Relaxed structures from a DFT study of an O vacancy near the interface of amorphous HfO2 on amorphous InGaZn4O7

They can include metastable forms and reference structures, such as a clean host or a free molecule. Learned potentials proposed many of the starting structures, and made any amorphous part.

A periodic cell (Ga11Hf40In11O156Zn44, charge +2), relaxed in r2SCAN:
262
Lattice="11 0 0 0 11 0 0 0 26.5684" pbc="T T T"
O 4.353 8.562 0.216
O 10.934 7.107 0.599
In 1.466 2.461 0.841
O 2.837 6.446 0.83
O 6.783 8.905 0.928
O 9.697 9.5 0.853
Zn 0.187 10.729 1.028
Zn 7.386 7.043 1.108
O 6.23 5.489 1.333
Zn 5.882 1.749 1.408
O 1.128 4.409 1.436
Zn 2.839 8.365 1.51
In 7.962 10.49 1.574
O 5.153 10.922 1.593
O 1.829 9.94 1.719
O 10.86 1.505 1.998
Zn 4.507 5.971 1.968
Zn 10.14 8.013 2.134
Zn 3.334 0.036 2.267
O 7.784 1.368 2.415
O 2.604 1.885 2.55
Zn 5.543 9.062 2.497
O 5.409 3.208 2.574
O 8.934 4.033 2.69
Zn 6.964 4.295 2.708
Zn 1.733 5.582 2.725
Ga 9.319 2.27 2.795
O 8.544 7.106 2.788
O 4.278 7.699 2.928
O 3.457 5.284 3.601
O 7.103 9.823 3.592
Zn 0.986 1.677 3.666
In 3.808 3.126 3.822
O 0.355 6.227 3.952
O 10.306 9.041 3.954
O 4.029 10.562 4.112
In 9.177 5.534 4.161
Zn 5.88 0.173 4.349
Zn 8.209 8.451 4.312
O 10.068 1.802 4.507
O 7.176 4.849 4.634
Ga 3.706 6.953 4.642
O 2.26 8.292 4.603
Ga 0.479 7.881 4.811
Zn 10.252 10.84 4.775
O 5.188 1.994 5.021
O 1.925 3.078 5.056
O 1.289 0.195 5.16
Ga 2.762 9.973 5.233
Zn 6.506 3.304 5.472
Zn 1.109 4.91 5.527
O 8.484 7.085 5.646
O 5.172 7.353 5.701
O 10.209 4.7 5.95
O 2.6 6.031 6.124
Zn 6.608 6.076 6.124
Zn 9.687 2.822 6.226
Ga 1.59 1.71 6.289
O 9.201 10.554 6.349
O 6.135 10.77 6.353
O 0.283 7.813 6.659
Zn 5.498 8.942 6.717
Zn 4.879 1.286 6.784
O 7.82 2.377 6.769
O 5.407 4.439 6.844
Ga 7.76 0.472 7.001
O 3.196 9.388 6.992
O 3.015 1.118 7.24
Zn 2.203 7.601 7.35
O 0.226 2.118 7.429
Zn 3.741 5.142 7.447
In 9.532 6.486 7.374
Zn 10.294 9.414 7.413
O 7.637 5.548 7.95
In 6.63 3.665 8.43
O 6.359 8.34 8.357
Ga 2.664 10.647 8.397
O 5.263 2.042 8.526
O 0.8 10.2 8.478
Zn 0.612 3.817 8.725
O 10.708 5.501 8.748
O 7.624 0.276 8.791
O 2.582 4.18 8.795
O 3.389 7.023 8.829
O 9.402 8.33 8.788
Ga 0.27 1.025 9.255
Zn 3.404 2.473 9.25
Zn 4.637 8.419 9.451
In 6.762 6.501 9.613
O 4.111 10.296 9.576
Zn 5.727 0.626 9.752
O 2.092 1.026 9.753
In 7.686 9.388 9.831
O 10.62 2.635 9.882
O 5.317 4.96 9.962
O 10.019 0.077 10.286
In 10.881 9.15 10.334
Zn 8.347 1.431 10.403
O 7.399 3.198 10.408
In 3.257 5.596 10.409
Ga 10.339 6.023 10.456
O 0.632 7.285 10.815
O 8.471 6.197 10.864
O 6.064 8.064 10.85
O 4.162 2.149 11.056
O 6.938 0.057 11.15
Zn 5.616 3.457 11.376
In 3.292 0.076 11.517
O 8.968 8.965 11.503
Zn 8.482 4.341 11.641
O 10.477 4.668 11.724
Zn 10.791 2.69 11.793
O 1.542 9.866 11.757
O 2.317 4.643 12.031
O 3.705 6.987 12.022
Zn 2.049 8.03 12.087
Zn 9.35 10.757 12.24
O 9.081 1.707 12.326
Zn 2.772 2.728 12.401
Zn 8.306 7.457 12.542
O 4.687 9.821 12.546
Ga 5.149 8.027 12.58
O 1.033 1.889 12.989
Zn 6.345 10.862 12.976
Zn 0.552 5.5 13.128
O 5.141 4.095 13.155
O 6.549 7.092 13.392
O 3.685 1.01 13.45
O 8.184 4.184 13.557
Zn 3.483 5.181 13.593
O 1.365 7.201 13.685
Zn 0.991 10.983 13.724
O 6.527 1.693 13.808
O 10.193 10.056 13.841
Ga 8.258 2.356 13.889
O 9.549 6.724 13.87
Zn 6.481 5.158 13.969
Zn 10.727 8.205 14.307
O 7.151 9.641 14.278
O 2.949 3.287 14.389
Zn 4.045 10.326 14.582
Hf 4.791 2.294 14.693
O 10.921 4.33 14.655
O 4.507 8.268 14.664
O 2.138 9.791 14.824
Hf 1.146 2.772 15.013
O 9.296 1.571 15.192
Hf 9.257 5.325 15.349
O 3.073 5.827 15.407
Hf 2.549 7.781 15.359
Hf 8.733 10.381 15.368
Hf 6.499 7.901 15.509
O 0.974 0.937 15.633
O 7.245 5.952 15.614
O 4.741 0.725 16.006
O 5.091 3.825 16.029
O 0.624 7.935 16.112
O 8.458 8.393 16.102
O 8.182 3.807 16.223
O 7.524 0.488 16.557
O 10.261 10.028 16.587
O 1.847 3.386 16.831
Hf 1.308 10.324 16.873
O 5.317 6.57 17.002
O 5.852 9.12 17
Hf 3.386 4.728 17.116
O 9.785 6.059 17.145
O 2.89 8.806 17.133
Hf 8.723 2.109 17.217
Hf 6.575 4.734 17.372
Hf 10.088 8.067 17.445
Hf 5.819 0.089 17.66
O 1.934 0.734 18.097
O 10.228 3.537 18.065
Hf 4.439 7.938 18.176
O 10.119 1.044 18.302
O 7.211 2.866 18.316
O 2.951 6.271 18.367
Hf 0.888 2.337 18.523
O 4.855 4.279 18.499
O 0.337 9.394 18.615
O 7.642 5.83 18.751
O 8.742 8.657 18.925
O 7.443 0.264 19.021
O 4.695 9.889 18.954
O 5.067 1.495 19.216
Hf 9.526 5.125 19.192
O 2.27 3.811 19.272
O 0.264 6.851 19.353
Hf 9.316 10.612 19.557
O 5.574 7.421 19.844
Hf 4.15 3.229 20.083
Hf 1.801 5.668 20.132
Hf 7.157 1.97 20.304
Hf 7.614 7.681 20.29
O 8.607 3.62 20.375
Hf 1.017 8.753 20.371
O 0.582 1.989 20.518
O 2.351 10.3 20.539
Hf 4.314 10.956 20.555
O 2.674 7.557 20.729
O 10.896 4.676 20.754
O 8.928 1.097 20.86
O 8.93 6.393 20.946
O 10.826 10.315 21.047
O 5.861 3.401 21.114
O 3.29 1.659 21.17
O 3.558 5.01 21.224
O 8.292 9.496 21.297
O 6.115 0.5 21.445
Hf 9.958 2.717 21.565
Hf 4.644 7.338 21.689
Hf 1.547 0.7 21.815
O 4.654 9.414 21.897
O 10.905 7.955 22.083
O 6.661 7.952 22.178
O 1.361 5.897 22.371
Hf 10.173 5.867 22.469
O 7.823 2.498 22.693
O 5.704 5.855 22.705
Hf 6.527 10.011 22.72
Hf 9.819 9.837 22.829
O 10.811 1.113 22.948
O 1.711 3.241 22.98
Hf 6.505 4.03 22.973
O 1.642 9.69 22.974
O 10.259 3.901 23.201
Hf 2.941 4.66 23.17
O 8.238 5.451 23.448
O 3.538 7.219 23.416
Hf 1.516 7.704 23.439
O 4.594 3.438 23.644
O 8.225 10.832 23.592
O 2.357 0.964 23.761
O 8.801 8.218 23.793
Hf 7.059 7.037 24.107
O 5.676 0.547 24.255
Hf 0.495 2.433 24.472
O 10.961 6.683 24.526
O 5.999 8.85 24.539
Hf 7.719 1.475 24.654
O 10.768 9.626 24.703
Hf 4.03 1.841 24.851
Zn 9.074 4.1 24.88
O 7.132 3.538 24.983
O 2.482 5.592 24.964
Hf 1.818 10.401 24.95
O 9.506 2.037 25.117
O 5.55 6.1 25.321
O 2.124 8.385 25.29
Hf 3.85 7.117 25.526
O 2.345 2.858 25.588
Hf 9.827 8.068 25.623
O 10.905 4.072 25.708
O 3.621 10.973 25.792
O 8.184 6.946 25.91
O 0.807 0.816 26.048
Hf 5.512 10.136 26.079
Zn 5.87 4.356 26.272
Hf 0.981 5.601 26.336
O 7.196 0.399 26.367
O 5.043 2.574 26.4

A periodic cell (Ga11Hf40In11O156Zn44, charge +1, net moment 1 μB), relaxed in r2SCAN:
262
Lattice="11 0 0 0 11 0 0 0 26.5684" pbc="T T T"
O 4.359 8.568 0.197
O 10.94 7.103 0.589
O 2.868 6.431 0.787
O 9.697 9.49 0.839
In 1.466 2.455 0.851
O 6.772 8.902 0.938
Zn 0.181 10.727 1.032
Zn 7.372 7.042 1.108
O 6.221 5.485 1.329
Zn 5.871 1.764 1.441
O 1.144 4.411 1.433
Zn 2.855 8.347 1.521
O 1.851 9.942 1.645
In 7.964 10.481 1.58
O 5.164 10.933 1.558
O 10.854 1.501 1.998
Zn 4.493 5.944 1.994
Zn 10.128 7.997 2.128
Zn 3.338 0.047 2.231
O 7.768 1.375 2.395
Zn 5.528 9.073 2.519
O 2.595 1.883 2.563
O 5.373 3.23 2.577
O 8.928 4.029 2.68
Zn 6.952 4.29 2.713
Ga 9.307 2.265 2.797
Zn 1.696 5.515 2.796
O 8.532 7.091 2.775
O 4.263 7.692 2.918
O 3.436 5.287 3.626
O 7.111 9.83 3.582
Zn 0.975 1.681 3.683
In 3.794 3.126 3.86
O 0.315 6.224 3.942
O 10.281 9.051 3.926
O 4.063 10.538 4.049
In 9.164 5.521 4.168
Zn 8.182 8.427 4.298
Zn 5.901 0.179 4.36
O 10.054 1.792 4.509
O 7.168 4.82 4.631
O 2.234 8.317 4.552
Ga 3.67 6.968 4.667
Ga 0.462 7.888 4.779
Zn 10.257 10.827 4.788
O 5.181 1.98 5.031
O 1.902 3.089 5.083
O 1.312 0.194 5.168
Ga 2.796 9.974 5.19
Zn 6.493 3.296 5.502
Zn 1.104 4.949 5.599
O 8.427 7.068 5.634
O 5.179 7.351 5.663
O 10.199 4.697 5.977
Zn 6.589 6.069 6.108
Zn 9.677 2.823 6.225
O 2.561 6.117 6.162
Ga 1.603 1.709 6.306
O 6.183 10.763 6.346
O 9.311 10.598 6.439
O 0.2 7.763 6.593
Zn 5.451 8.938 6.719
Zn 4.896 1.247 6.794
O 7.822 2.372 6.784
O 5.384 4.455 6.857
O 3.347 9.412 6.914
Ga 7.799 0.465 7.006
O 3.023 1.106 7.263
In 9.499 6.494 7.365
O 0.216 2.082 7.456
Zn 3.745 5.255 7.464
Zn 2.078 7.734 7.485
Zn 10.368 9.385 7.454
O 7.635 5.531 7.965
In 6.616 3.658 8.432
O 6.357 8.335 8.354
Ga 2.687 10.571 8.382
O 5.261 2.024 8.538
O 1.13 9.515 8.491
Zn 0.649 3.938 8.735
O 7.62 0.27 8.798
O 2.598 4.18 8.798
O 10.72 5.589 8.769
O 3.398 7.012 8.836
O 9.405 8.313 8.796
Zn 3.369 2.425 9.185
Ga 0.223 1.225 9.253
Zn 4.649 8.407 9.449
In 6.748 6.492 9.611
O 4.126 10.291 9.595
Zn 5.743 0.557 9.698
O 2.005 0.929 9.653
In 7.729 9.361 9.802
O 10.634 2.795 9.927
O 5.306 4.952 9.99
O 10.094 0.062 10.108
In 10.984 9.142 10.314
Zn 8.286 1.415 10.42
O 7.377 3.191 10.435
In 3.253 5.591 10.424
Ga 10.324 6.059 10.484
O 8.455 6.226 10.884
O 0.639 7.269 10.92
O 6.074 8.067 10.858
O 4.058 2.147 11.035
O 6.939 0.034 11.148
Zn 5.568 3.426 11.357
In 3.318 0.072 11.523
O 9.028 8.993 11.485
Zn 8.456 4.362 11.63
Zn 10.785 2.76 11.84
O 10.444 4.714 11.773
O 1.569 9.888 11.827
O 2.295 4.658 12.061
O 3.72 6.964 12.071
Zn 2.078 8.038 12.132
Zn 9.405 10.748 12.212
O 9.109 1.671 12.295
Zn 2.744 2.739 12.411
Zn 8.325 7.492 12.542
Ga 5.172 8.019 12.573
O 4.694 9.809 12.574
O 1.02 1.898 13.004
Zn 6.363 10.842 12.973
Zn 0.587 5.521 13.128
O 5.147 4.075 13.157
O 6.565 7.093 13.4
O 3.698 1.01 13.459
O 8.196 4.166 13.557
Zn 3.502 5.192 13.596
O 1.384 7.215 13.73
Zn 1.019 10.973 13.724
O 6.54 1.679 13.795
O 10.209 10.06 13.85
Ga 8.27 2.336 13.863
O 9.544 6.749 13.892
Zn 6.495 5.152 13.95
Zn 10.745 8.211 14.322
O 7.168 9.63 14.279
O 2.957 3.284 14.399
Zn 4.066 10.326 14.595
Hf 4.804 2.294 14.686
O 10.939 4.34 14.662
O 4.521 8.269 14.7
O 2.161 9.797 14.859
Hf 1.153 2.774 15.022
O 9.303 1.572 15.179
Hf 9.27 5.326 15.342
O 3.092 5.825 15.418
Hf 2.572 7.782 15.39
Hf 8.743 10.379 15.365
Hf 6.509 7.893 15.517
O 0.979 0.939 15.642
O 7.25 5.942 15.608
O 4.763 0.73 16.012
O 5.104 3.821 16.032
O 0.641 7.962 16.138
O 8.465 8.394 16.112
O 8.2 3.811 16.232
O 7.538 0.491 16.554
O 10.26 10.036 16.598
O 1.86 3.382 16.84
Hf 1.312 10.323 16.878
O 5.341 6.573 17.011
O 5.869 9.121 17.009
Hf 3.402 4.718 17.117
O 9.8 6.062 17.14
Hf 8.736 2.109 17.213
O 2.9 8.809 17.167
Hf 6.591 4.732 17.371
Hf 10.091 8.069 17.45
Hf 5.837 0.09 17.665
O 1.946 0.731 18.103
O 10.247 3.539 18.061
Hf 4.458 7.94 18.186
O 10.133 1.05 18.304
O 7.226 2.859 18.315
O 2.968 6.264 18.363
Hf 0.902 2.334 18.528
O 4.872 4.276 18.502
O 0.328 9.406 18.631
O 7.66 5.824 18.749
O 8.747 8.658 18.926
O 7.462 0.263 19.02
O 4.716 9.89 18.964
O 5.081 1.494 19.218
Hf 9.543 5.122 19.19
O 2.287 3.807 19.277
O 0.283 6.856 19.352
Hf 9.338 10.609 19.558
O 5.595 7.418 19.846
Hf 4.168 3.229 20.086
Hf 1.819 5.669 20.128
Hf 7.176 1.969 20.307
Hf 7.631 7.682 20.297
O 8.626 3.619 20.369
Hf 1.034 8.754 20.374
O 0.599 1.989 20.523
O 2.368 10.301 20.545
Hf 4.33 10.958 20.561
O 10.913 4.675 20.749
O 2.698 7.56 20.713
O 8.948 1.097 20.858
O 8.948 6.392 20.945
O 5.879 3.401 21.114
O 10.845 10.318 21.054
O 3.307 1.66 21.177
O 3.577 5.014 21.218
O 8.312 9.495 21.295
O 6.133 0.502 21.444
Hf 9.973 2.719 21.568
Hf 4.66 7.34 21.69
Hf 1.562 0.7 21.823
O 4.672 9.417 21.899
O 10.925 7.958 22.079
O 6.676 7.955 22.177
O 1.379 5.9 22.357
Hf 10.19 5.87 22.472
O 7.844 2.505 22.683
O 5.723 5.854 22.693
Hf 6.545 10.014 22.724
Hf 9.837 9.838 22.833
O 10.824 1.119 22.948
O 1.729 3.24 22.982
Hf 6.524 4.031 22.976
O 1.659 9.69 22.984
O 10.278 3.907 23.198
Hf 2.957 4.661 23.164
O 8.254 5.453 23.448
O 3.555 7.223 23.411
Hf 1.533 7.7 23.443
O 4.61 3.441 23.644
O 8.245 10.843 23.579
O 2.36 0.966 23.77
O 8.816 8.22 23.788
Hf 7.072 7.04 24.107
O 5.694 0.551 24.246
Hf 0.516 2.431 24.479
O 10.968 6.683 24.514
O 6.026 8.855 24.533
Hf 7.733 1.471 24.662
O 10.778 9.628 24.705
Hf 4.045 1.843 24.855
Zn 9.097 4.1 24.88
O 2.48 5.597 24.936
O 7.152 3.538 24.98
Hf 1.832 10.398 24.966
O 9.522 2.043 25.112
O 5.565 6.096 25.308
O 2.13 8.377 25.291
Hf 3.863 7.111 25.531
O 2.366 2.855 25.602
Hf 9.836 8.069 25.624
O 10.931 4.072 25.706
O 3.639 10.976 25.78
O 8.188 6.955 25.91
O 0.811 0.819 26.045
Hf 5.529 10.135 26.082
O 7.241 0.364 26.341
Zn 5.889 4.356 26.275
Hf 1.007 5.606 26.343
O 5.078 2.563 26.393

A periodic cell (Ga11Hf40In11O156Zn44), relaxed in r2SCAN:
262
Lattice="11 0 0 0 11 0 0 0 26.5684" pbc="T T T"
O 4.373 8.564 0.182
O 10.948 7.096 0.587
O 2.893 6.423 0.754
O 9.715 9.485 0.835
In 1.495 2.451 0.852
O 6.787 8.906 0.928
Zn 0.196 10.729 1.038
Zn 7.395 7.047 1.118
O 6.238 5.49 1.311
Zn 5.883 1.754 1.446
O 1.172 4.412 1.433
Zn 2.875 8.334 1.514
O 1.865 9.926 1.63
In 7.983 10.48 1.58
O 5.166 10.924 1.559
O 10.873 1.507 1.985
Zn 4.5 5.923 1.973
Zn 10.16 8.001 2.144
Zn 3.345 0.024 2.262
O 7.789 1.386 2.357
Zn 5.555 9.065 2.518
O 2.617 1.867 2.556
O 5.388 3.237 2.554
O 8.941 4.04 2.672
Zn 6.967 4.295 2.698
Ga 9.323 2.275 2.785
Zn 1.689 5.48 2.839
O 8.546 7.109 2.776
O 4.288 7.683 2.897
O 3.46 5.28 3.607
O 7.12 9.833 3.582
Zn 0.99 1.675 3.679
In 3.82 3.11 3.853
O 10.323 9.029 3.937
O 0.322 6.211 3.98
O 4.049 10.506 4.082
In 9.161 5.531 4.173
Zn 8.219 8.456 4.325
Zn 5.89 0.143 4.389
O 10.061 1.793 4.493
O 7.163 4.841 4.615
Ga 3.709 6.951 4.638
O 2.263 8.276 4.58
Ga 0.483 7.872 4.828
Zn 10.257 10.83 4.771
O 5.21 1.957 5.013
O 1.921 3.08 5.074
O 1.304 0.183 5.154
Ga 2.775 9.953 5.228
Zn 6.542 3.27 5.46
Zn 1.074 4.902 5.593
O 8.47 7.083 5.645
O 5.179 7.355 5.681
O 10.174 4.691 5.984
Zn 6.596 6.068 6.116
Zn 9.685 2.8 6.227
O 2.599 6.021 6.151
Ga 1.593 1.696 6.299
O 9.2 10.51 6.334
O 6.129 10.748 6.381
O 0.294 7.793 6.673
Zn 4.891 1.285 6.8
O 7.823 2.353 6.772
O 5.417 4.384 6.808
Zn 5.441 8.925 6.758
Ga 7.77 0.445 6.995
O 3.223 9.379 6.989
O 3.022 1.114 7.257
Zn 3.671 4.875 7.295
O 0.214 2.076 7.441
In 9.519 6.48 7.383
Zn 2.21 7.569 7.413
Zn 10.315 9.397 7.412
O 7.615 5.553 7.944
In 6.659 3.648 8.418
O 6.336 8.341 8.393
Ga 2.676 10.632 8.403
O 5.261 2.047 8.548
O 0.813 10.181 8.493
Zn 0.567 3.798 8.697
O 7.653 0.273 8.795
O 2.558 4.161 8.771
O 10.703 5.503 8.772
O 9.414 8.328 8.805
O 3.229 7.219 9.035
Ga 0.267 1.012 9.252
Zn 3.396 2.457 9.261
Zn 4.635 8.459 9.515
In 6.727 6.494 9.614
O 4.133 10.344 9.595
Zn 5.768 0.611 9.73
O 2.081 1.021 9.773
In 7.704 9.375 9.834
O 10.579 2.618 9.883
O 5.28 4.965 9.968
O 10.041 0.062 10.314
In 10.898 9.133 10.339
Zn 8.379 1.448 10.387
O 7.39 3.198 10.43
In 3.225 5.608 10.376
Ga 10.317 6.013 10.475
O 8.446 6.191 10.881
O 0.593 7.27 10.906
O 6.062 8.062 10.892
O 4.127 2.178 11.088
O 6.965 0.059 11.159
Zn 5.596 3.475 11.36
In 3.302 0.095 11.522
O 8.97 8.957 11.524
Zn 8.464 4.334 11.653
O 10.453 4.655 11.749
Zn 10.79 2.684 11.788
O 1.565 9.863 11.808
O 2.282 4.665 12.031
O 3.721 6.929 12.135
Zn 2.073 8.012 12.089
Zn 9.339 10.75 12.236
O 9.088 1.704 12.341
Zn 2.752 2.761 12.399
Zn 8.295 7.447 12.537
Ga 5.154 8.027 12.598
O 4.686 9.823 12.572
O 1.032 1.897 13.005
Zn 6.357 10.857 12.969
Zn 0.596 5.491 13.101
O 5.155 4.09 13.171
O 6.547 7.097 13.433
O 3.686 1.013 13.482
Zn 3.517 5.241 13.545
O 8.195 4.188 13.59
O 1.362 7.213 13.709
Zn 1.01 10.971 13.698
O 6.536 1.685 13.826
Ga 8.262 2.353 13.89
O 9.529 6.739 13.896
O 10.196 10.068 13.856
Zn 6.487 5.158 13.986
Zn 10.727 8.21 14.289
O 7.146 9.649 14.302
O 2.958 3.314 14.388
Zn 4.059 10.338 14.594
Hf 4.795 2.306 14.682
O 10.946 4.346 14.667
O 4.511 8.292 14.712
O 2.146 9.812 14.854
Hf 1.161 2.779 15.009
O 9.296 1.582 15.207
Hf 9.272 5.324 15.342
O 3.093 5.844 15.403
Hf 2.553 7.792 15.363
Hf 8.736 10.392 15.368
Hf 6.507 7.904 15.522
O 7.256 5.956 15.637
O 0.97 0.953 15.65
O 4.754 0.748 16.027
O 5.111 3.834 16.035
O 0.625 7.972 16.12
O 8.461 8.405 16.115
O 8.197 3.818 16.251
O 7.53 0.497 16.567
O 10.249 10.05 16.61
O 1.873 3.389 16.838
Hf 1.302 10.33 16.867
O 5.327 6.573 17.014
O 5.862 9.124 17.019
Hf 3.411 4.733 17.088
O 9.799 6.067 17.147
Hf 8.734 2.112 17.225
O 2.885 8.804 17.155
Hf 6.592 4.741 17.38
Hf 10.086 8.076 17.442
Hf 5.828 0.097 17.664
O 1.946 0.728 18.104
O 10.252 3.545 18.067
Hf 4.441 7.945 18.18
O 10.133 1.056 18.314
O 7.222 2.869 18.329
O 2.96 6.258 18.36
Hf 0.908 2.336 18.521
O 4.866 4.284 18.502
O 0.329 9.401 18.629
O 7.66 5.838 18.763
O 8.746 8.66 18.926
O 7.461 0.269 19.027
O 4.698 9.895 18.961
O 5.079 1.497 19.22
Hf 9.55 5.131 19.191
O 2.279 3.798 19.293
O 0.28 6.851 19.355
Hf 9.335 10.611 19.559
O 5.591 7.426 19.838
Hf 4.168 3.231 20.078
Hf 1.822 5.667 20.122
Hf 7.179 1.974 20.314
Hf 7.63 7.676 20.287
O 8.63 3.625 20.373
Hf 1.035 8.754 20.371
O 0.6 1.987 20.519
O 2.368 10.302 20.548
Hf 4.33 10.959 20.563
O 2.703 7.563 20.7
O 10.915 4.675 20.75
O 8.952 1.1 20.86
O 8.952 6.397 20.949
O 5.877 3.403 21.114
O 10.846 10.318 21.052
O 3.308 1.661 21.178
O 3.58 5.017 21.215
O 8.314 9.497 21.294
O 6.134 0.503 21.443
Hf 9.98 2.722 21.565
Hf 4.663 7.34 21.682
Hf 1.563 0.703 21.822
O 4.677 9.418 21.896
O 10.93 7.958 22.077
O 6.68 7.955 22.17
O 1.383 5.901 22.35
Hf 10.193 5.871 22.473
O 7.84 2.505 22.678
O 5.73 5.854 22.677
Hf 6.554 10.012 22.718
Hf 9.843 9.836 22.833
O 10.827 1.119 22.948
O 1.726 3.234 22.973
Hf 6.525 4.033 22.975
O 1.661 9.687 22.983
O 10.279 3.908 23.198
Hf 2.955 4.654 23.156
O 8.258 5.453 23.446
O 3.56 7.229 23.401
Hf 1.536 7.696 23.444
O 4.612 3.442 23.64
O 8.252 10.845 23.575
O 2.366 0.964 23.766
O 8.821 8.221 23.785
Hf 7.079 7.041 24.103
O 5.703 0.554 24.239
Hf 0.52 2.428 24.482
O 10.97 6.683 24.509
O 6.036 8.857 24.525
Hf 7.736 1.469 24.662
O 10.783 9.624 24.703
Hf 4.055 1.838 24.85
Zn 9.105 4.101 24.883
O 2.476 5.603 24.915
O 7.16 3.538 24.977
Hf 1.84 10.395 24.965
O 9.526 2.045 25.11
O 5.572 6.086 25.289
O 2.136 8.374 25.288
Hf 3.874 7.109 25.519
O 2.376 2.858 25.594
Hf 9.842 8.067 25.629
O 10.942 4.074 25.705
O 3.648 10.972 25.771
O 8.193 6.955 25.905
O 0.819 0.819 26.035
Hf 5.539 10.133 26.083
O 7.253 0.355 26.332
Zn 5.902 4.349 26.277
Hf 1.024 5.605 26.349
O 5.091 2.551 26.384
